Relaxed crystal structures

Ba2Mg(PO4)2 (P21/c), relaxed in r2SCAN:
{"group": "P2_1/c", "cell": {"a": 5.317, "b": 8.841, "c": 17.005, "beta": 107.69}, "sites": [["Ba", "4e", 0.0266, 0.1573, 0.2714], ["Ba", "4e", 0.1808, 0.7045, 0.9801], ["Mg", "4e", 0.4075, 0.0138, 0.134], ["P", "4e", 0.1874, 0.087, 0.9222], ["P", "4e", 0.418, 0.1098, 0.6665], ["O", "4e", 0.0997, 0.6369, 0.623], ["O", "4e", 0.2324, 0.0824, 0.0148], ["O", "4e", 0.24, 0.0264, 0.5899], ["O", "4e", 0.2349, 0.5674, 0.3862], ["O", "4e", 0.2921, 0.6103, 0.8341], ["O", "4e", 0.3134, 0.2262, 0.1666], ["O", "4e", 0.3825, 0.1967, 0.9007], ["O", "4e", 0.3971, 0.0295, 0.7451]]}

Sr2Mg(AsO4)2 (P21/c), relaxed in r2SCAN:
{"group": "P2_1/c", "cell": {"a": 5.354, "b": 8.709, "c": 16.897, "beta": 108.11}, "sites": [["Sr", "4e", 0.0218, 0.1747, 0.2647], ["Sr", "4e", 0.1851, 0.6922, 0.978], ["Mg", "4e", 0.4114, 0.0177, 0.1367], ["As", "4e", 0.1807, 0.089, 0.9241], ["As", "4e", 0.4105, 0.0988, 0.6647], ["O", "4e", 0.1227, 0.6393, 0.6377], ["O", "4e", 0.1936, 0.1093, 0.0235], ["O", "4e", 0.2219, 0.0271, 0.5729], ["O", "4e", 0.2535, 0.5872, 0.394], ["O", "4e", 0.2684, 0.5934, 0.8309], ["O", "4e", 0.3006, 0.2222, 0.1744], ["O", "4e", 0.4064, 0.2016, 0.9009], ["O", "4e", 0.3528, 0.0016, 0.7437]]}

Ra2Mg(PO4)2 (P21/c), relaxed in r2SCAN:
{"group": "P2_1/c", "cell": {"a": 5.396, "b": 8.963, "c": 17.309, "beta": 107.37}, "sites": [["Ra", "4e", 0.02, 0.1533, 0.2728], ["Ra", "4e", 0.1819, 0.7046, 0.9802], ["Mg", "4e", 0.4035, 0.0137, 0.1324], ["P", "4e", 0.1901, 0.0853, 0.9231], ["P", "4e", 0.4182, 0.1137, 0.6698], ["O", "4e", 0.095, 0.6306, 0.6207], ["O", "4e", 0.2342, 0.077, 0.014], ["O", "4e", 0.2376, 0.0234, 0.5989], ["O", "4e", 0.2439, 0.5646, 0.3867], ["O", "4e", 0.3002, 0.6126, 0.8345], ["O", "4e", 0.3151, 0.2235, 0.1658], ["O", "4e", 0.3765, 0.1987, 0.903], ["O", "4e", 0.4075, 0.0433, 0.7503]]}

Sr2Mg(PO4)2 (P21/c), relaxed in r2SCAN:
{"group": "P2_1/c", "cell": {"a": 5.182, "b": 8.545, "c": 16.387, "beta": 108.19}, "sites": [["Sr", "4e", 0.03, 0.1657, 0.2677], ["Sr", "4e", 0.1767, 0.7017, 0.9795], ["Mg", "4e", 0.4121, 0.0161, 0.1373], ["P", "4e", 0.183, 0.0916, 0.9211], ["P", "4e", 0.4163, 0.1005, 0.6616], ["O", "4e", 0.1077, 0.6475, 0.6284], ["O", "4e", 0.2233, 0.0949, 0.0167], ["O", "4e", 0.2436, 0.0311, 0.575], ["O", "4e", 0.2245, 0.5725, 0.3872], ["O", "4e", 0.2798, 0.6029, 0.833], ["O", "4e", 0.3076, 0.2334, 0.1696], ["O", "4e", 0.3908, 0.198, 0.8979], ["O", "4e", 0.3782, 0.0027, 0.7363]]}

Ca2Mg(PO4)2 (P21/c), relaxed in r2SCAN:
{"group": "P2_1/c", "cell": {"a": 5.123, "b": 8.225, "c": 15.626, "beta": 106.37}, "sites": [["Ca", "4e", 0.0919, 0.1273, 0.2868], ["Ca", "4e", 0.2161, 0.6826, 0.9818], ["Mg", "4e", 0.3655, 0.0521, 0.1289], ["P", "4e", 0.196, 0.0931, 0.918], ["P", "4e", 0.3328, 0.0677, 0.6608], ["O", "4e", 0.0735, 0.597, 0.6592], ["O", "4e", 0.1393, 0.1425, 0.0056], ["O", "4e", 0.0979, -0.022, 0.5926], ["O", "4e", 0.3144, 0.5792, 0.421], ["O", "4e", 0.4116, 0.5726, 0.8717], ["O", "4e", 0.2255, 0.2606, 0.173], ["O", "4e", 0.4031, 0.2109, 0.8962], ["O", "4e", 0.3818, 0.9699, 0.7475]]}

Ba2Mg(AsO4)2 (P21/c), relaxed in SCAN:
{"group": "P2_1/c", "cell": {"a": 5.455, "b": 9.056, "c": 17.348, "beta": 107.69}, "sites": [["Ba", "4e", 0.0242, 0.1657, 0.2688], ["Ba", "4e", 0.1915, 0.6975, 0.9806], ["Mg", "4e", 0.4155, 0.0135, 0.1357], ["As", "4e", 0.1791, 0.0852, 0.9244], ["As", "4e", 0.4181, 0.1105, 0.6671], ["O", "4e", 0.1241, 0.6365, 0.629], ["O", "4e", 0.2137, 0.0944, 0.0233], ["O", "4e", 0.2308, 0.0309, 0.581], ["O", "4e", 0.2471, 0.5797, 0.389], ["O", "4e", 0.2692, 0.6033, 0.8309], ["O", "4e", 0.3163, 0.2139, 0.1722], ["O", "4e", 0.3922, 0.1981, 0.9003], ["O", "4e", 0.3708, 0.0231, 0.7474]]}
